Relaxed structures: amorphous Mg41Al35Ta17Si7 oxide

A learned potential made each cell by melting and quenching, and set its density. DFT then relaxed only the atoms.

A cell of the glass (Al11Mg13O46Si2Ta5), relaxed in r2SCAN:
77
Lattice="9.7589 0 0 0 9.7589 0 0 0 9.7589" pbc="T T T"
O 6.616 2.413 0.015
Mg 7.053 7.053 0.028
O 9.38 2.758 0.113
O 8.092 0.306 0.331
Mg 1.167 3.706 0.619
Al 9.434 8.956 0.995
O 8.701 7.29 1.104
Al 6.786 1.145 1.168
O 1.426 9.435 1.228
O 5.168 0.53 1.281
O 5.568 7.363 1.306
Al 4.455 8.707 1.342
Mg 3.877 2.055 1.393
O 3.45 5.739 1.458
O 0.673 5.169 1.937
O 2.133 2.7 2.084
Ta 5.358 5.405 2.058
O 5.144 3.493 2.16
Al 8.917 5.995 2.294
O 7.291 5.291 2.382
O 7.257 1.761 2.701
Al 2.188 5.662 2.703
O 9.338 9.18 2.849
O 3.741 8.854 2.978
Mg 1.631 8.915 3.063
Mg 8.932 1.274 3.516
Al 5.856 2.392 3.567
O 4.083 1.9 3.785
O 5.11 5.883 3.831
O 1.722 7.002 3.792
Ta 2.216 2.712 3.959
O 2.633 4.535 4.027
O 0.328 2.707 4.243
O 8.903 6.279 4.16
Mg 8.652 8.274 4.452
O 2.112 0.47 4.587
O 5.958 0.505 4.61
Mg 6.966 5.192 4.554
Ta 4.065 9.74 4.65
O 6.449 3.339 4.879
Al 0.687 6.433 5.112
O 8.779 0.334 5.222
Mg 4.343 6.226 5.649
O 7.163 8.141 5.844
O 4.111 8.235 5.755
Al 7.191 0.138 5.86
O 2.259 2.717 6.066
Mg 0.285 3.216 6.167
O 0.364 7.811 6.195
Mg 0.776 0.16 6.28
O 0.952 5.107 6.272
O 6.218 5.812 6.309
O 4.379 1.1 6.543
Mg 6.019 2.508 6.564
Si 6.769 7.119 7.049
O 9.722 1.723 7.339
O 6.986 0.918 7.357
O 3.336 5.918 7.374
O 2.342 0.194 7.568
Mg 4.217 9.007 7.619
Ta 3.133 2.141 7.667
Si 1.885 5.265 7.67
O 7.525 3.485 7.752
O 4.729 3.229 7.938
O 8.075 6.918 8.019
Al 0.002 7.458 7.957
O 5.675 7.694 8.12
O 2.02 3.826 8.442
Ta 8.358 1.892 8.641
O 1.03 6.224 8.621
Al 6.154 3.805 8.863
O 0.328 8.888 8.887
Mg 4.205 6.532 9.19
Al 2.026 9.571 9.342
O 2.907 1.529 9.497
O 3.523 8.476 9.548
O 5.813 5.296 9.671

A cell of the glass (Al11Mg13O48Si3Ta5), relaxed in r2SCAN:
80
Lattice="9.911 0 0 0 9.911 0 0 0 9.911" pbc="T T T"
O 3.793 6.32 0.054
O 0.801 3.233 0.161
O 5.515 4.127 0.464
O 0.829 6.222 0.532
O 8.443 4.545 0.572
O 4.087 1.304 0.828
O 8.384 1.92 1.138
Al 6.863 8.12 1.243
O 3.172 3.956 1.278
O 0.796 0.809 1.368
O 6.017 6.553 1.364
O 8.581 8.212 1.545
Al 1.87 9.36 1.483
Ta 4.472 5.448 1.703
Mg 1.657 2.617 1.845
Al 9.841 7.048 1.921
Al 8.471 3.499 2.047
Mg 8.896 0.219 2.227
Al 4.771 0.481 2.267
O 6.174 9.317 2.349
O 1.229 8.058 2.554
O 3.248 9.512 2.645
O 3.467 6.553 2.937
O 0.103 3.437 2.964
O 9.078 6.01 3.121
O 7.218 3.417 3.176
O 4.62 4.438 3.49
O 5.021 1.506 3.669
O 2.134 2.248 3.715
Al 2.649 8.136 3.773
Al 5.76 3.096 3.984
O 8.749 9.632 4.192
Si 0.998 3.218 4.322
Al 3.337 5.403 4.456
Mg 6.497 8.977 4.518
Mg 3.213 0.911 4.601
Si 8.54 6.417 4.572
O 7.054 7.04 4.703
O 1.756 4.592 4.843
O 4.332 8.657 4.913
O 1.569 9.385 4.867
O 2.501 6.947 5.137
O 9.737 7.37 5.227
Si 9.9 9.07 5.202
O 0.258 2.679 5.665
O 6.233 3.408 5.685
O 8.481 5.185 5.726
O 4.217 5.365 6.005
Mg 6.18 5.603 5.984
Mg 8.222 3.015 6.084
O 3.587 1.872 6.254
Mg 1.14 6.014 6.311
Ta 3.821 7.671 6.526
O 6.67 9.805 6.656
Mg 4.566 3.494 6.821
O 9.606 9.416 6.776
Mg 1.868 2.463 7.062
Mg 4.919 0.765 7.242
O 5.474 7.22 7.204
Al 8.444 5.589 7.494
O 3.552 9.255 7.479
O 2.178 7.054 7.705
O 8.414 7.277 7.684
Ta 7.817 8.984 7.929
O 0.116 5.091 7.976
O 6.859 5.078 7.989
Mg 1.575 9.277 7.985
O 8.54 2.608 8.177
O 3.093 3.531 8.319
O 1.208 1.219 8.379
O 5.473 2.35 8.455
Mg 5.764 6.535 9.052
Mg 7.07 3.531 9.241
O 8.816 9.872 9.228
Ta 9.631 1.713 9.446
O 6.608 8.397 9.395
Al 2.223 6.954 9.503
Al 0.1 4.781 9.723
Ta 4.127 2.933 9.763
O 2.016 8.643 9.833

A cell of the glass (Al12Mg13O50Si2Ta6), relaxed in r2SCAN:
83
Lattice="10.022 0 0 0 10.022 0 0 0 10.022" pbc="T T T"
Al 3.275 7.968 0
Mg 6.241 5.977 0.371
O 4.966 7.612 0.505
O 1.105 1.134 0.617
O 4.795 4.595 0.63
O 7.729 7.647 0.741
Al 6.274 8.771 0.709
O 0.045 4.218 0.913
Al 0.847 9.469 1.064
O 7.716 4.954 1.194
O 2.456 5.493 1.433
O 2.125 8.242 1.384
Mg 1.11 2.727 1.776
Al 9.159 5.085 2.222
O 9.872 6.771 2.235
O 6.801 9.516 2.17
O 3.06 2.869 2.254
Al 8.511 8.138 2.348
O 9.649 9.523 2.38
Ta 4.1 4.379 2.483
O 9.36 2.496 2.762
Ta 1.821 6.611 2.796
O 5.703 3.832 3.207
O 3.728 6.017 3.44
O 1.601 1.141 3.593
Mg 7.569 3.099 3.651
Ta 9.818 1.019 3.845
O 8.403 4.876 3.752
O 7.624 7.685 3.765
O 1.26 5.147 3.872
Mg 3.374 1.756 4.019
O 4.784 8.415 4.047
Ta 6.149 9.564 3.989
O 5.152 1.079 4.146
O 7.794 0.991 4.206
O 1.874 7.868 4.248
Al 7.735 6.173 4.676
O 3.525 3.579 4.814
Mg 4.509 6.907 5.123
O 9.923 9.368 5.05
Mg 5.419 3.95 5.342
Al 2.262 4.689 5.293
O 6.148 5.79 5.397
Si 1.372 8.787 5.439
O 9.677 1.999 5.587
O 7.127 3.098 5.668
O 6.894 9.41 5.856
O 2.537 9.767 5.981
O 2.985 6.069 6.115
O 8.672 6.569 6.106
Ta 7.579 1.338 6.177
Mg 8.733 8.587 6.502
O 1.133 4.223 6.551
Al 0.532 2.64 7.002
Mg 0.28 6.042 7.032
O 0.94 8.169 6.961
Mg 6.851 6.367 7.212
O 5.037 7.403 7.304
O 6.062 1.323 7.351
O 8.665 0.554 7.5
Al 3.778 6.243 7.663
Mg 6.03 9.088 7.678
Al 1.963 9.611 7.654
O 1.362 1.265 7.868
O 4.504 4.657 8.012
O 7.698 7.97 8.102
O 9.577 3.113 8.392
O 7.135 5.151 8.722
O 9.72 6.051 8.984
O 2.714 6.649 8.986
Mg 9.658 1.038 9.114
Al 6.132 1.568 9.087
O 2.974 9.47 9.071
Si 4.078 3.843 9.337
Al 8.872 7.618 9.333
O 4.569 2.284 9.413
O 2.485 3.61 9.446
Mg 2.648 1.543 9.459
O 6.086 9.917 9.495
Ta 8.428 4.118 9.58
O 9.927 9.002 9.661
O 7.487 2.462 9.763
Mg 1.423 5.254 9.793

A cell of the glass (Al11Mg13O46Si2Ta5), relaxed in r2SCAN:
77
Lattice="9.7589 0 0 0 9.7589 0 0 0 9.7589" pbc="T T T"
Al 4.544 3.913 -0.001
O 2.276 1.542 0.283
Ta 1.944 5.744 0.257
Al 6.694 6.183 0.298
Mg 6.445 9.434 0.481
O 4.451 9.661 0.748
O 7.699 4.814 0.953
O 0.438 6.676 1.118
O 7.234 1.596 1.244
O 2.162 4.054 1.264
O 6.066 7.461 1.385
O 8.58 8.892 1.365
O 0.314 1.198 1.72
O 5.036 3.952 1.674
O 3.051 6.382 1.834
Mg 4.071 8.102 1.873
Ta 1.527 2.616 2.3
Mg 6.827 3.33 2.259
Mg 9.066 5.444 2.252
Ta 8.218 0.662 2.522
Mg 0.208 7.975 2.744
O 3.305 2.148 2.881
O 0.058 3.755 2.855
Al 6.529 7.633 3.146
O 6.674 9.432 3.148
Al 4.247 3.61 3.165
O 2.296 8.432 3.183
O 8.012 6.726 3.378
O 4.856 7.393 3.806
O 7.873 2.013 3.86
Ta 2.638 6.611 3.892
O 0.796 6.394 4.011
O 5.688 3.543 4.146
O 2.993 4.535 4.078
O 9.33 9.319 4.088
O 1.289 2.069 4.264
Mg 2.231 0.193 4.507
Mg 9.258 3.138 4.792
Mg 6.697 0.612 4.997
Al 2.147 3.361 5.196
Mg 8.852 6.277 5.175
O 7.873 4.566 5.411
O 3.956 9.691 5.435
O 3.127 7.069 5.643
Al 4.737 8.053 5.594
O 6.462 8.568 5.657
Si 9.408 9.256 5.755
Ta 6.295 3.721 6.02
O 0.812 4.051 6.04
O 1.214 9.344 6.105
O 8.533 0.818 6.229
O 5.722 1.822 6.213
O 8.771 7.882 6.425
O 2.996 2.566 6.478
Al 4.104 1.221 6.626
O 5.052 4.876 6.658
O 5.16 7.467 7.34
Al 6.949 8.112 7.365
O 7.381 3.105 7.653
Mg 2.185 8.6 7.682
Al 7.965 1.402 7.823
Mg 1.669 3.651 7.777
Al 4.31 6.004 7.945
O 3.526 0.327 8.065
O 7.123 9.679 8.364
O 3.196 4.539 8.729
O 2.795 6.927 8.707
O 9.377 1.95 8.826
O 7.566 7.061 8.782
O 0.565 4.828 8.998
O 0.801 9.057 9.008
Mg 8.589 3.877 9.088
O 5.402 5.385 9.237
O 4.723 2.262 9.262
Si 3.765 1.002 9.544
Mg 9.185 7.849 9.546
Al 0.662 0.847 9.706

A cell of the glass (Al10Mg13O47Si2Ta6), relaxed in r2SCAN:
78
Lattice="9.8321 0 0 0 9.8321 0 0 0 9.8321" pbc="T T T"
O 3.068 0.005 0.148
O 0.858 7.932 0.162
O 7.814 8.39 0.549
Al 1.32 9.526 0.641
O 5.135 8.291 0.927
O 1.571 5.077 1.018
O 5.532 0.995 1.072
O 5.188 3.743 1.062
O 2.809 2.486 1.189
Al 9.77 4.493 1.319
O 8.124 1.125 1.474
Ta 3.29 4.26 1.502
Mg 6.449 5.314 1.642
Ta 6.854 9.468 1.708
O 4.261 6.066 1.825
O 8.692 5.744 1.918
Mg 3.769 0.868 2.177
O 0.95 0.265 2.286
Al 9.504 1.435 2.509
O 0.038 3.198 2.539
O 3.132 8.747 2.847
O 6.55 6.884 2.957
Ta 4.597 7.541 2.952
O 8.319 8.861 3.243
O 5.67 9.267 3.281
O 3.085 4.237 3.431
Ta 8.516 6.726 3.601
Mg 1.34 8.749 3.79
O 4.281 1.777 3.874
O 0.59 6.848 3.952
O 8.886 1.64 4.185
Al 9.302 3.414 4.234
O 5.767 4.599 4.166
O 8.348 4.859 4.336
O 3.862 6.802 4.614
Ta 4.546 3.425 4.757
Al 8.488 9.791 4.791
Mg 2.085 5.436 4.888
Mg 5.353 0.558 5.08
O 0.743 3.697 5.44
O 0.197 9.213 5.449
O 8.015 7.102 5.458
Mg 6.828 5.523 5.71
O 7.113 0.112 5.817
O 5.821 2.508 5.944
O 3.959 9.201 5.936
O 3.537 4.305 6.176
Mg 9.739 7.385 6.457
Ta 3.769 7.516 6.49
O 1.943 6.808 6.564
Si 0.785 2.826 6.841
O 1.688 1.492 6.928
O 5.508 6.799 6.934
O 9.058 2.215 7.134
Al 7.194 2.668 7.09
O 7.483 4.409 7.179
Mg 6.861 8.661 7.246
Mg 0.186 0.284 7.301
O 8.801 8.654 7.831
Al 3.285 3.933 7.885
O 1.504 3.719 8.013
O 5.477 9.412 8.426
O 9.425 6.205 8.492
O 4.083 2.53 8.557
O 3.575 7.698 8.6
O 6.869 2.201 8.74
Al 8.12 4.997 8.729
Mg 2.338 1.713 8.984
Mg 5.093 6.274 8.973
O 3.495 5.143 9.117
Mg 1.732 6.265 9.151
Al 9.061 7.752 9.321
O 0.548 0.854 9.374
Si 4.354 8.928 9.432
Mg 8.664 1.907 9.485
O 6.799 5.745 9.58
Al 5.422 2.353 9.731
O 8.932 3.813 9.786

A cell of the glass (Al11Mg13O46Si2Ta5), relaxed in r2SCAN:
77
Lattice="9.7589 0 0 0 9.7589 0 0 0 9.7589" pbc="T T T"
O 3.039 0.959 0.111
O 8.053 8.041 0.051
Ta 1.157 1.199 0.293
O 6.138 1.75 0.294
O 4.926 8.978 0.431
Mg 2.113 5.686 0.479
Al 4.7 0.956 0.833
Al 6.084 4.741 0.887
O 3.097 7.298 0.869
Al 7.75 2.297 0.98
O 6.132 6.498 1.096
O 9.136 3.513 1.618
Mg 7.785 7.516 1.999
Ta 4.58 7.678 2.068
O 1.121 1.029 2.19
O 8.067 1.119 2.313
O 6.093 3.871 2.419
O 4.304 1.467 2.487
O 1.642 4.96 2.712
O 8.161 5.715 2.92
O 4.402 5.976 2.932
O 6.215 8.436 2.884
Ta 9.535 4.483 3.199
O 9.202 8.313 3.165
Al 5.086 2.777 3.34
O 3.591 8.571 3.392
Ta 9.34 0.36 3.503
Mg 2.753 0.584 3.598
Al 3.066 5.246 3.802
Mg 6.329 5.423 3.77
Mg 6.355 0.105 4.282
O 9.111 3.04 4.341
O 3.991 3.805 4.344
O 6.095 2.137 4.601
Mg 0.851 7.486 4.684
O 1.145 9.567 4.684
O 8.192 0.681 4.954
O 0.145 5.605 4.975
O 2.678 6.452 5.021
Mg 4.281 7.667 5.13
O 3.368 1.394 5.314
O 5.79 6.512 5.253
Al 7.646 2.519 5.366
O 7.366 4.442 5.714
O 5.218 9.298 5.776
Al 3.962 3.038 6.028
Al 8.868 5.162 6.304
Si 4.138 0.501 6.476
O 2.471 3.738 6.591
Mg 1.835 5.699 6.651
Al 6.358 5.746 6.659
Mg 1.199 9.473 6.698
O 0.83 7.451 6.902
O 7.612 2.188 7.122
O 5.049 4.347 7.099
O 4.665 1.818 7.297
O 3.121 9.276 7.283
O 8.036 6.371 7.36
O 0.731 1.474 7.456
O 0.067 4.334 7.485
O 8.783 9.204 7.488
Al 1.3 3.102 7.657
Al 8.765 1.128 7.834
O 5.427 6.521 8.07
Mg 6.109 2.761 8.314
Si 4.378 5.277 8.335
O 2.868 5.777 8.318
Ta 9.328 7.617 8.471
Mg 3.007 8.697 9.212
Mg 6.228 7.78 9.308
O 0.977 9.134 9.342
O 1.379 3.096 9.456
Mg 9.266 4.357 9.473
O 8.936 1.529 9.565
O 7.323 3.943 9.644
O 0.316 6.185 9.586
O 4.616 4.447 9.7
